Relaxed structures from a DFT study of these cases:
- bis(cyclopentadienyl)dihydridomolybdenum adsorbed on a full inhibitor layer of bis(dimethylamino)dimethylsilane (bound by SiMe2(NMe2)2 + H* → SiC4H12N* + C2H7N; 1.8 per nm²) on amorphous Al2O3 with 7.2 OH per nm²
- the reaction O-H* + MoCp2H2 → O-MoH2(C5H5)* + CpH (MoCp2H2 = bis(cyclopentadienyl)dihydridomolybdenum) at a full inhibitor layer of bis(dimethylamino)dimethylsilane (bound by SiMe2(NMe2)2 + H* → SiC4H12N* + C2H7N; 1.8 per nm²) on amorphous Al2O3 with 7.2 OH per nm²
- the reaction O-[C4H12NSi]* + MoCp2H2 → O-MoH(C5H5)2* + [C4H12NSi]H (MoCp2H2 = bis(cyclopentadienyl)dihydridomolybdenum) at a full inhibitor layer of bis(dimethylamino)dimethylsilane (bound by SiMe2(NMe2)2 + H* → SiC4H12N* + C2H7N; 1.8 per nm²) on amorphous Al2O3 with 7.2 OH per nm²
- bis(cyclopentadienyl)dihydridomolybdenum adsorbed on a full inhibitor layer of bis(dimethylamino)dimethylsilane (bound by SiMe2(NMe2)2 + H* → SiC4H12N* + C2H7N; 1.8 per nm²), less one molecule per cell, on amorphous Al2O3 with 7.2 OH per nm²
- the reaction O-H* + MoCp2H2 → O-MoH2(C5H5)* + CpH (MoCp2H2 = bis(cyclopentadienyl)dihydridomolybdenum) at a full inhibitor layer of bis(dimethylamino)dimethylsilane (bound by SiMe2(NMe2)2 + H* → SiC4H12N* + C2H7N; 1.8 per nm²), less one molecule per cell, on amorphous Al2O3 with 7.2 OH per nm²
- the reaction O-[C4H12NSi]* + MoCp2H2 → O-MoH(C5H5)2* + [C4H12NSi]H (MoCp2H2 = bis(cyclopentadienyl)dihydridomolybdenum) at a full inhibitor layer of bis(dimethylamino)dimethylsilane (bound by SiMe2(NMe2)2 + H* → SiC4H12N* + C2H7N; 1.8 per nm²), less one molecule per cell, on amorphous Al2O3 with 7.2 OH per nm²

They can include metastable forms and reference structures, such as a clean host or a free molecule. Learned potentials proposed many of the starting structures, and made any amorphous part.

A slab (Al36C18H48MoN2O61Si2), relaxed in r2SCAN+rVV10 with the first 52 atoms held:
168
Lattice="10.3634 0 0 -0.0736 10.699 0 0 0 32.5" pbc="T T F"
H 0.559 4.656 6
H 9.607 0.713 6.199
H 5.632 10.403 6.731
O 0.467 5.129 6.829
O 9.748 10.666 6.761
H 9.216 6.821 7.071
O 5.081 10.394 7.52
H 5.85 3.325 7.611
H 1.074 0.032 7.696
O 8.667 6.339 7.703
O 9.895 2.857 7.856
O 7.309 9.059 7.923
O 7.394 1.112 8.008
O 5.21 2.731 8.013
O 2.407 3.369 8.13
Al 9.449 4.684 8.081
Al 1.776 5.05 8.104
O 2.843 6.349 8.106
Al 8.641 10.293 8.097
O 1.708 0.529 8.281
Al 1.059 2.227 8.485
Al 5.694 1.061 8.626
O 7.882 4.029 8.639
O 9.609 8.793 8.656
Al 8.473 2.212 8.85
Al 5.698 9.097 8.78
Al 8.071 7.672 8.858
O 3.776 9.044 9.201
Al 3.864 3.176 9.336
O 0.419 4.942 9.326
O 9.387 0.712 9.424
Al 3.141 7.388 9.432
O 4.031 1.361 9.509
O 6.329 7.542 9.528
Al 2.936 10.63 9.5
O 5.972 10.427 9.972
Al 6.879 4.149 10.114
O 0.801 2.328 10.245
O 5.134 4.168 10.174
Al 10.305 8.272 10.16
O 1.593 7.613 10.329
O 9.011 7.104 10.36
O 7.605 2.534 10.503
O 2.728 4.054 10.619
Al 0.226 0.58 10.739
O 4.096 6.629 10.674
Al 0.954 4.024 10.781
O 1.936 10.629 10.955
O 7.274 5.504 11.122
Al 5.875 6.843 11.183
O 9.971 9.604 11.252
Al 4.009 4.947 11.604
Al 5.882 10.115 11.641
Al 8.893 5.934 11.702
O 10.055 4.547 11.95
Al 8.012 1.81 12.086
Al 1.991 7.262 12.084
O 9.739 1.321 12.215
O 6.369 8.452 12.205
O 4.386 10.53 12.503
O 6.883 0.546 12.58
O 2.477 5.643 12.571
O 5.233 5.972 12.616
O 0.271 7.413 12.659
Al 2.55 10.395 12.691
O 4.512 3.563 12.752
Al 10.1 9.116 12.894
O 2.721 8.535 13.07
O 7.633 3.116 13.174
O 2.315 1.42 13.336
O 8.615 5.917 13.513
O 0.87 10.229 13.539
Al 0.392 1.209 13.718
Al 3.498 2.589 13.824
Al 6.012 3.34 13.758
Al 9.677 4.356 13.807
Al 7.069 8.522 13.891
O 8.818 8.597 13.941
Al 5.361 0.235 14.037
O 0.323 2.923 14.306
Al 2.274 5.351 14.317
Al 5.131 6.154 14.319
O 5.081 1.915 14.481
O 0.552 5.511 14.542
Al 9.956 7.037 14.457
H 1.249 3.247 14.64
O 2.656 3.742 14.814
O 6.49 7.153 14.813
O 6.638 10.017 14.814
O 6.05 4.72 14.882
O 3.492 6.575 14.866
Al 2.834 8.331 14.944
O 3.904 9.959 14.91
O 9.406 0.946 14.962
Al 7.64 5.619 15.092
O 0.963 8.063 15.192
O 8.651 4.122 15.336
Al 8.056 10.671 15.709
Al 9.131 2.513 15.912
O 8.852 6.728 15.944
H 3.916 10.076 15.874
H 0.739 8.399 16.083
H 8.544 7.582 16.322
O 7.642 1.533 16.541
O 3.041 8.515 16.71
H 4.481 1.473 16.826
O 8.516 9.376 16.762
H 0.991 6.005 17.218
H 9.401 9.355 17.154
O 10.195 2.626 17.275
H 0.347 3.435 17.32
H 4.646 3.773 17.259
H 5.594 5.254 17.362
H 5.132 10.674 17.466
H 2.672 5.557 17.561
H 1.736 10.685 17.591
C 5.047 1.043 17.653
Si 6.701 1.856 17.911
C 5.352 4.319 17.886
C 1.822 6.149 17.916
Si 2.321 7.95 18.035
N 6.551 3.544 18.136
N 0.818 8.885 18.204
H 0.194 0.194 18.265
H 7.863 5.191 18.292
C 1.053 10.328 18.364
H 4.45 1.126 18.563
H 4.856 4.591 18.825
C 7.552 4.304 18.864
H 1.522 5.741 18.886
H 8.444 3.704 19.04
H 10.003 7.358 19.055
C 10.276 8.396 19.25
H 7.49 10.657 19.186
C 7.579 1.043 19.327
H 2.677 2.825 19.263
H 9.355 8.986 19.261
H 1.483 10.576 19.347
H 8.622 1.354 19.392
H 4.315 7.567 19.429
C 3.437 8.214 19.506
H 3.8 9.244 19.543
H 0.224 2.62 19.613
H 7.168 4.648 19.835
C 3.109 2.919 20.248
H 7.097 1.274 20.281
H 0.358 8.462 20.255
H 3.242 5.15 20.544
H 2.944 7.992 20.457
C 0.095 2.735 20.68
H 3.478 0.781 20.865
C 3.396 4.153 20.923
H 10.21 4.958 20.941
C 3.53 1.834 21.089
H 0.092 0.61 21.423
C 10.256 3.972 21.376
C 0.027 1.666 21.634
Mo 1.826 2.985 22.065
C 4.004 3.816 22.165
C 4.084 2.408 22.265
C 10.058 3.656 22.747
C 10.139 2.253 22.905
H 4.328 4.518 22.916
H 4.476 1.86 23.106
H 1.943 4.151 23.273
H 2.069 2.087 23.468
H 9.896 4.368 23.54
H 10.049 1.72 23.837

A slab (Al36C18H48MoN2O61Si2), relaxed in r2SCAN+rVV10 with the first 52 atoms held:
168
Lattice="10.3634 0 0 -0.0736 10.699 0 0 0 32.5" pbc="T T F"
H 0.559 4.656 6
H 9.607 0.713 6.199
H 5.632 10.403 6.731
O 0.467 5.129 6.829
O 9.748 10.666 6.761
H 9.216 6.821 7.071
O 5.081 10.394 7.52
H 5.85 3.325 7.611
H 1.074 0.032 7.696
O 8.667 6.339 7.703
O 9.895 2.857 7.856
O 7.309 9.059 7.923
O 7.394 1.112 8.008
O 5.21 2.731 8.013
O 2.407 3.369 8.13
Al 9.449 4.684 8.081
Al 1.776 5.05 8.104
O 2.843 6.349 8.106
Al 8.641 10.293 8.097
O 1.708 0.529 8.281
Al 1.059 2.227 8.485
Al 5.694 1.061 8.626
O 7.882 4.029 8.639
O 9.609 8.793 8.656
Al 8.473 2.212 8.85
Al 5.698 9.097 8.78
Al 8.071 7.672 8.858
O 3.776 9.044 9.201
Al 3.864 3.176 9.336
O 0.419 4.942 9.326
O 9.387 0.712 9.424
Al 3.141 7.388 9.432
O 4.031 1.361 9.509
O 6.329 7.542 9.528
Al 2.936 10.63 9.5
O 5.972 10.427 9.972
Al 6.879 4.149 10.114
O 0.801 2.328 10.245
O 5.134 4.168 10.174
Al 10.305 8.272 10.16
O 1.593 7.613 10.329
O 9.011 7.104 10.36
O 7.605 2.534 10.503
O 2.728 4.054 10.619
Al 0.226 0.58 10.739
O 4.096 6.629 10.674
Al 0.954 4.024 10.781
O 1.936 10.629 10.955
O 7.274 5.504 11.122
Al 5.875 6.843 11.183
O 9.971 9.604 11.252
Al 4.009 4.947 11.604
Al 5.881 10.118 11.643
Al 8.892 5.934 11.703
O 10.054 4.545 11.951
Al 8.013 1.812 12.087
Al 1.99 7.262 12.084
O 9.74 1.326 12.211
O 6.366 8.453 12.207
O 4.384 10.531 12.507
O 6.882 0.55 12.58
O 2.474 5.642 12.567
O 5.236 5.968 12.616
O 0.27 7.414 12.659
Al 2.547 10.393 12.69
O 4.511 3.562 12.754
Al 10.097 9.116 12.894
O 2.723 8.534 13.071
O 7.635 3.119 13.178
O 2.309 1.421 13.331
O 8.611 5.914 13.515
O 0.869 10.227 13.536
Al 0.391 1.206 13.713
Al 3.494 2.587 13.823
Al 6.01 3.338 13.76
Al 9.671 4.356 13.809
Al 7.066 8.522 13.893
O 8.814 8.594 13.939
Al 5.353 0.234 14.043
O 0.312 2.919 14.323
Al 2.27 5.347 14.314
Al 5.13 6.149 14.318
O 5.076 1.914 14.484
O 0.548 5.51 14.536
Al 9.958 7.039 14.458
H 1.245 3.246 14.653
O 2.644 3.737 14.808
O 6.488 7.15 14.813
O 6.631 10.018 14.815
O 9.393 0.939 14.937
O 6.044 4.715 14.892
O 3.491 6.567 14.858
Al 2.836 8.323 14.944
O 3.9 9.961 14.92
Al 7.639 5.62 15.097
O 0.967 8.063 15.196
O 8.654 4.124 15.35
Al 8.049 10.681 15.705
Al 9.166 2.51 15.892
O 8.853 6.731 15.945
H 3.922 10.052 15.887
H 0.744 8.377 16.1
H 8.545 7.586 16.32
O 7.656 1.549 16.543
O 3.077 8.482 16.709
O 8.51 9.381 16.752
H 4.663 1.906 16.913
H 0.998 5.965 17.096
H 9.401 9.355 17.128
O 10.209 2.507 17.265
H 0.364 3.282 17.486
H 5.251 4.178 17.484
H 6.55 5.381 17.503
H 2.66 5.483 17.477
H 5.044 0.334 17.634
H 1.825 10.586 17.583
C 5.109 1.419 17.782
C 1.812 6.086 17.818
Si 6.894 1.89 18.009
Si 2.322 7.874 17.999
C 6.072 4.572 18.082
N 0.826 8.818 18.147
H 0.264 0.154 18.171
C 1.093 10.255 18.323
N 7.022 3.546 18.439
H 8.694 4.833 18.562
H 4.512 1.66 18.664
H 2.272 2.158 18.777
H 1.483 5.664 18.771
H 5.662 5.059 18.98
H 10 7.297 18.995
H 7.461 10.491 19.101
H 8.832 0.973 19.198
C 8.152 4.094 19.17
C 10.273 8.336 19.189
H 9.354 8.928 19.194
C 7.752 0.847 19.284
H 1.484 10.486 19.325
H 8.86 3.314 19.438
H 4.334 7.565 19.397
C 3.387 8.099 19.515
C 2.093 2.719 19.68
H 3.618 9.154 19.676
H 3.783 4.186 19.762
H 7.813 4.597 20.087
C 2.876 3.801 20.199
H 0.35 8.406 20.194
H 7.448 1.091 20.303
H 4.872 0.291 20.449
H 0.184 1.846 20.417
H 2.899 7.72 20.416
C 0.959 2.586 20.526
H 5.645 2.853 20.865
C 4.716 0.871 21.344
C 2.218 4.326 21.36
C 1.03 3.566 21.544
C 5.14 2.22 21.579
H 1.971 0.793 21.697
Mo 2.909 2.193 21.745
H 2.534 5.165 21.959
H 0.317 3.697 22.341
C 4.146 0.395 22.558
H 3.645 10.117 22.708
C 4.82 2.564 22.934
H 2.043 2.238 23.186
H 5.032 3.498 23.429
C 4.214 1.425 23.525
H 3.844 1.364 24.535

A slab (Al36C18H48MoN2O61Si2), relaxed in r2SCAN+rVV10 with the first 52 atoms held:
168
Lattice="10.3634 0 0 -0.0736 10.699 0 0 0 32.5" pbc="T T F"
H 0.559 4.656 6
H 9.607 0.713 6.199
H 5.632 10.403 6.731
O 0.467 5.129 6.829
O 9.748 10.666 6.761
H 9.216 6.821 7.071
O 5.081 10.394 7.52
H 5.85 3.325 7.611
H 1.074 0.032 7.696
O 8.667 6.339 7.703
O 9.895 2.857 7.856
O 7.309 9.059 7.923
O 7.394 1.112 8.008
O 5.21 2.731 8.013
O 2.407 3.369 8.13
Al 9.449 4.684 8.081
Al 1.776 5.05 8.104
O 2.843 6.349 8.106
Al 8.641 10.293 8.097
O 1.708 0.529 8.281
Al 1.059 2.227 8.485
Al 5.694 1.061 8.626
O 7.882 4.029 8.639
O 9.609 8.793 8.656
Al 8.473 2.212 8.85
Al 5.698 9.097 8.78
Al 8.071 7.672 8.858
O 3.776 9.044 9.201
Al 3.864 3.176 9.336
O 0.419 4.942 9.326
O 9.387 0.712 9.424
Al 3.141 7.388 9.432
O 4.031 1.361 9.509
O 6.329 7.542 9.528
Al 2.936 10.63 9.5
O 5.972 10.427 9.972
Al 6.879 4.149 10.114
O 0.801 2.328 10.245
O 5.134 4.168 10.174
Al 10.305 8.272 10.16
O 1.593 7.613 10.329
O 9.011 7.104 10.36
O 7.605 2.534 10.503
O 2.728 4.054 10.619
Al 0.226 0.58 10.739
O 4.096 6.629 10.674
Al 0.954 4.024 10.781
O 1.936 10.629 10.955
O 7.274 5.504 11.122
Al 5.875 6.843 11.183
O 9.971 9.604 11.252
Al 4.009 4.947 11.604
Al 5.881 10.116 11.641
Al 8.892 5.933 11.702
O 10.056 4.548 11.951
Al 8.011 1.811 12.086
Al 1.993 7.265 12.084
O 9.738 1.322 12.214
O 6.369 8.452 12.204
O 4.385 10.535 12.5
O 6.882 0.547 12.581
O 2.475 5.644 12.568
O 5.236 5.97 12.615
O 0.276 7.42 12.668
Al 2.55 10.397 12.692
O 4.51 3.564 12.755
Al 10.099 9.12 12.895
O 2.725 8.537 13.069
O 7.629 3.117 13.174
O 2.312 1.423 13.332
O 8.618 5.92 13.512
O 0.869 10.23 13.542
Al 0.39 1.21 13.716
Al 3.496 2.59 13.826
Al 6.009 3.342 13.762
Al 9.68 4.36 13.809
Al 7.069 8.524 13.889
O 8.819 8.602 13.946
Al 5.358 0.24 14.035
O 0.321 2.923 14.309
Al 2.274 5.352 14.315
Al 5.134 6.154 14.317
O 5.079 1.918 14.486
O 0.553 5.512 14.544
Al 9.967 7.043 14.464
H 1.25 3.248 14.64
O 2.651 3.742 14.813
O 6.493 7.154 14.81
O 6.631 10.016 14.812
O 6.05 4.722 14.889
O 3.495 6.572 14.856
Al 2.844 8.331 14.94
O 3.897 9.974 14.905
O 9.391 0.948 14.95
Al 7.643 5.624 15.087
O 0.979 8.059 15.21
O 8.648 4.124 15.336
Al 8.048 10.672 15.702
Al 9.123 2.512 15.905
O 8.854 6.731 15.945
H 3.92 10.075 15.871
H 0.768 8.347 16.126
H 8.543 7.584 16.322
O 7.632 1.534 16.543
O 3.105 8.499 16.699
O 8.505 9.381 16.764
H 4.518 1.378 16.881
H 9.399 9.355 17.13
O 10.172 2.602 17.276
H 0.411 3.349 17.309
H 4.627 3.663 17.272
H 1.053 5.941 17.258
H 5.537 5.166 17.388
H 2.776 5.557 17.392
H 1.685 10.622 17.463
H 5.159 10.598 17.568
C 5.079 0.973 17.725
Si 6.723 1.813 17.942
C 5.298 4.232 17.914
C 1.95 6.093 17.868
Si 2.392 7.906 18.015
H 0.189 0.092 18.247
N 6.505 3.489 18.219
N 0.863 8.804 18.155
H 7.833 5.135 18.268
C 1.07 10.256 18.287
H 4.463 1.088 18.622
H 4.748 4.505 18.826
H 1.789 5.621 18.841
C 7.502 4.298 18.9
H 8.385 3.707 19.144
H 10.122 7.252 19.056
C -0.025 8.31 19.212
H 9.387 8.851 19.199
H 1.566 10.531 19.229
H 7.652 10.651 19.165
C 7.688 1.033 19.323
H 8.716 1.399 19.348
H 0.51 2.344 19.39
H 4.406 7.632 19.4
C 3.471 8.19 19.509
H 3.728 9.245 19.626
H 7.098 4.721 19.831
H 2.886 2.492 19.996
H 0.41 8.435 20.217
H 7.235 1.225 20.299
H 5.288 2.964 20.28
H 2.992 7.856 20.433
C 0.566 2.506 20.457
H 0.662 4.733 20.614
C 0.672 3.771 21.1
C 4.823 3.08 21.247
H 4.09 5.194 21.199
H 0.466 0.44 21.268
H 2.837 0.978 21.44
C 0.534 1.5 21.452
Mo 2.569 2.632 21.648
C 4.165 4.252 21.719
H 5.159 1.089 22.174
C 4.763 2.089 22.254
C 0.708 3.526 22.511
C 0.631 2.113 22.73
C 3.7 3.961 23.043
H 0.751 4.281 23.28
C 4.064 2.615 23.371
H 0.602 1.608 23.682
H 3.193 4.652 23.697
H 3.885 2.107 24.305

A slab (Al36C8H36N2O61Si2), relaxed in r2SCAN+rVV10 with the first 52 atoms held:
145
Lattice="10.3634 0 0 -0.0736 10.699 0 0 0 27.5" pbc="T T F"
H 0.559 4.656 6
H 9.607 0.713 6.199
H 5.632 10.403 6.731
O 0.467 5.129 6.829
O 9.748 10.666 6.761
H 9.216 6.821 7.071
O 5.081 10.394 7.52
H 5.85 3.325 7.611
H 1.074 0.032 7.696
O 8.667 6.339 7.703
O 9.895 2.857 7.856
O 7.309 9.059 7.923
O 7.394 1.112 8.008
O 5.21 2.731 8.013
O 2.407 3.369 8.13
Al 9.449 4.684 8.081
Al 1.776 5.05 8.104
O 2.843 6.349 8.106
Al 8.641 10.293 8.097
O 1.708 0.529 8.281
Al 1.059 2.227 8.485
Al 5.694 1.061 8.626
O 7.882 4.029 8.639
O 9.609 8.793 8.656
Al 8.473 2.212 8.85
Al 5.698 9.097 8.78
Al 8.071 7.672 8.858
O 3.776 9.044 9.201
Al 3.864 3.176 9.336
O 0.419 4.942 9.326
O 9.387 0.712 9.424
Al 3.141 7.388 9.432
O 4.031 1.361 9.509
O 6.329 7.542 9.528
Al 2.936 10.63 9.5
O 5.972 10.427 9.972
Al 6.879 4.149 10.114
O 0.801 2.328 10.245
O 5.134 4.168 10.174
Al 10.305 8.272 10.16
O 1.593 7.613 10.329
O 9.011 7.104 10.36
O 7.605 2.534 10.503
O 2.728 4.054 10.619
Al 0.226 0.58 10.739
O 4.096 6.629 10.674
Al 0.954 4.024 10.781
O 1.936 10.629 10.955
O 7.274 5.504 11.122
Al 5.875 6.843 11.183
O 9.971 9.604 11.252
Al 4.009 4.947 11.604
Al 5.879 10.117 11.642
Al 8.892 5.934 11.702
O 10.056 4.546 11.952
Al 8.009 1.812 12.088
Al 1.991 7.263 12.083
O 9.738 1.325 12.213
O 6.366 8.453 12.205
O 4.383 10.534 12.505
O 6.881 0.547 12.581
O 2.476 5.643 12.569
O 5.236 5.97 12.617
O 0.273 7.416 12.66
Al 2.548 10.394 12.689
O 4.509 3.566 12.764
Al 10.1 9.117 12.894
O 2.724 8.535 13.069
O 7.623 3.114 13.178
O 2.311 1.422 13.334
O 8.616 5.919 13.511
O 0.872 10.228 13.536
Al 0.393 1.208 13.713
Al 3.494 2.588 13.829
Al 6.007 3.341 13.774
Al 9.681 4.362 13.81
Al 7.069 8.524 13.89
O 8.818 8.599 13.941
Al 5.358 0.237 14.04
O 0.317 2.92 14.324
Al 2.274 5.351 14.315
Al 5.133 6.155 14.318
O 5.073 1.914 14.495
O 0.553 5.514 14.54
Al 9.959 7.041 14.457
H 1.253 3.249 14.648
O 2.64 3.738 14.813
O 6.492 7.155 14.812
O 6.635 10.018 14.813
O 9.405 0.937 14.945
O 6.046 4.724 14.9
O 3.493 6.571 14.861
Al 2.836 8.328 14.941
O 3.911 9.954 14.916
Al 7.642 5.62 15.093
O 0.967 8.063 15.196
O 8.654 4.125 15.335
Al 8.054 10.677 15.7
Al 9.156 2.512 15.89
O 8.854 6.733 15.942
H 3.94 10.043 15.883
H 0.748 8.374 16.101
H 8.542 7.587 16.316
O 7.651 1.543 16.528
O 3.062 8.498 16.706
O 8.503 9.383 16.76
H 4.564 1.264 16.915
H 9.396 9.353 17.129
H 1.003 5.951 17.191
O 10.168 2.579 17.287
H 0.429 3.302 17.364
H 4.441 3.493 17.416
H 5.204 5.076 17.389
H 2.704 5.526 17.441
H 5.293 10.539 17.62
H 1.744 10.62 17.642
C 5.156 0.906 17.76
Si 6.753 1.849 17.922
C 1.863 6.091 17.853
C 5.134 4.138 17.955
H 7.511 5.342 18.038
Si 2.334 7.896 18.01
N 6.44 3.524 18.086
H 0.173 0.11 18.241
N 0.812 8.802 18.166
C 1.026 10.243 18.372
C 7.428 4.428 18.644
H 4.549 1.002 18.663
H 8.416 3.964 18.662
H 1.617 5.651 18.823
H 4.696 4.379 18.935
H 10.01 7.228 18.947
H 7.897 0.128 19.237
C 10.252 8.268 19.174
H 9.317 8.835 19.172
C 7.782 1.211 19.33
H 8.781 1.652 19.311
H 4.333 7.552 19.395
H 1.405 10.466 19.38
C 3.424 8.151 19.501
H 3.73 9.194 19.596
H 7.165 4.742 19.664
H 0.303 8.321 20.192
H 7.32 1.425 20.297
H 2.938 7.851 20.432

A slab (Al36C18H48MoN2O61Si2), relaxed in r2SCAN+rVV10 with the first 52 atoms held:
168
Lattice="10.3634 0 0 -0.0736 10.699 0 0 0 32.5" pbc="T T F"
H 0.559 4.656 6
H 9.607 0.713 6.199
H 5.632 10.403 6.731
O 0.467 5.129 6.829
O 9.748 10.666 6.761
H 9.216 6.821 7.071
O 5.081 10.394 7.52
H 5.85 3.325 7.611
H 1.074 0.032 7.696
O 8.667 6.339 7.703
O 9.895 2.857 7.856
O 7.309 9.059 7.923
O 7.394 1.112 8.008
O 5.21 2.731 8.013
O 2.407 3.369 8.13
Al 9.449 4.684 8.081
Al 1.776 5.05 8.104
O 2.843 6.349 8.106
Al 8.641 10.293 8.097
O 1.708 0.529 8.281
Al 1.059 2.227 8.485
Al 5.694 1.061 8.626
O 7.882 4.029 8.639
O 9.609 8.793 8.656
Al 8.473 2.212 8.85
Al 5.698 9.097 8.78
Al 8.071 7.672 8.858
O 3.776 9.044 9.201
Al 3.864 3.176 9.336
O 0.419 4.942 9.326
O 9.387 0.712 9.424
Al 3.141 7.388 9.432
O 4.031 1.361 9.509
O 6.329 7.542 9.528
Al 2.936 10.63 9.5
O 5.972 10.427 9.972
Al 6.879 4.149 10.114
O 0.801 2.328 10.245
O 5.134 4.168 10.174
Al 10.305 8.272 10.16
O 1.593 7.613 10.329
O 9.011 7.104 10.36
O 7.605 2.534 10.503
O 2.728 4.054 10.619
Al 0.226 0.58 10.739
O 4.096 6.629 10.674
Al 0.954 4.024 10.781
O 1.936 10.629 10.955
O 7.274 5.504 11.122
Al 5.875 6.843 11.183
O 9.971 9.604 11.252
Al 4.009 4.947 11.604
Al 5.879 10.124 11.645
Al 8.893 5.925 11.704
O 10.054 4.535 11.959
Al 8.013 1.815 12.087
Al 1.985 7.275 12.083
O 9.742 1.329 12.222
O 6.363 8.451 12.201
O 2.465 5.651 12.546
O 4.381 10.528 12.518
O 6.891 0.548 12.572
O 5.241 5.96 12.608
O 4.528 3.55 12.738
O 0.264 7.422 12.669
Al 2.536 10.393 12.691
Al 10.089 9.124 12.899
O 2.708 8.547 13.074
O 7.633 3.12 13.177
O 2.307 1.416 13.32
O 8.611 5.908 13.518
O 0.851 10.237 13.559
Al 0.377 1.218 13.736
Al 3.499 2.581 13.795
Al 6.01 3.333 13.765
Al 9.671 4.336 13.826
Al 7.062 8.516 13.88
O 8.811 8.61 13.959
Al 5.332 0.223 14.059
Al 2.264 5.359 14.289
Al 5.136 6.148 14.304
O 0.32 2.913 14.379
O 5.07 1.908 14.491
O 0.546 5.506 14.534
Al 9.958 7.031 14.459
H 1.265 3.25 14.669
O 2.653 3.751 14.744
O 3.497 6.579 14.805
O 6.487 7.152 14.811
O 6.626 10.01 14.797
O 6.041 4.719 14.893
O 3.897 9.931 14.943
O 9.36 0.97 14.973
Al 2.852 8.312 14.961
Al 7.64 5.621 15.096
O 0.984 8.047 15.195
O 8.63 4.102 15.352
Al 8.035 10.661 15.695
H 2.129 0.805 15.855
O 8.855 6.725 15.939
H 3.92 10.057 15.908
Al 9.123 2.513 15.975
H 0.816 8.309 16.11
H 8.565 7.577 16.331
O 7.63 1.468 16.65
O 3.046 8.407 16.738
O 8.476 9.34 16.741
C 2.046 1.116 16.89
H 3.116 2.997 16.911
H 3.798 5.323 16.936
H 4.744 0.837 17.05
H 2.051 5.443 17.141
H 7.082 4.02 17.151
C 2.556 2.234 17.431
O 10.031 2.575 17.429
H 5.531 10.005 17.406
H 0.306 0.072 17.603
C 3.014 5.669 17.61
H 8.908 9.507 17.58
H 5.455 4.395 17.742
C 5.35 0.301 17.783
C 1.323 0.32 17.928
C 6.469 4.108 18.043
H 0.462 7.088 18.022
Si 6.863 1.316 18.133
Si 3.214 7.468 18.054
H 5.668 7.5 18.08
H 1.766 10.066 18.113
H 3.056 5.061 18.517
H 9.118 4.266 18.617
H 4.717 0.171 18.664
H 0.859 4.53 18.702
H 6.894 4.912 18.659
C 2.189 2.309 18.839
N 6.478 2.86 18.77
C 4.899 7.653 18.846
H 0.093 8.635 18.835
C 0.608 7.664 18.94
C 1.396 1.195 19.153
Mo 10.327 3.214 19.16
N 2.01 7.831 19.248
H 8.998 0.65 19.259
H 5.085 8.629 19.296
H 7.742 10.017 19.271
C 7.936 0.4 19.366
H 2.762 2.897 19.537
H 5.047 6.89 19.615
H 4.644 3.221 19.747
H 0.086 7.115 19.734
C 5.68 2.935 19.973
H 1.326 0.766 20.142
H 7.647 0.662 20.387
H 5.65 1.977 20.498
C 2.225 8.45 20.533
H 8.996 5.546 20.558
H 1.743 9.436 20.599
H 6.076 3.691 20.667
H 3.289 8.586 20.726
C 9.571 4.675 20.823
H 8.016 3.079 20.929
H 1.296 5.446 20.886
C 9.049 3.365 21.019
C 0.608 4.624 21.012
C 10.138 2.506 21.332
C 0.959 3.296 21.324
H 1.811 7.838 21.348
H 1.957 2.932 21.508
H 10.071 1.455 21.562
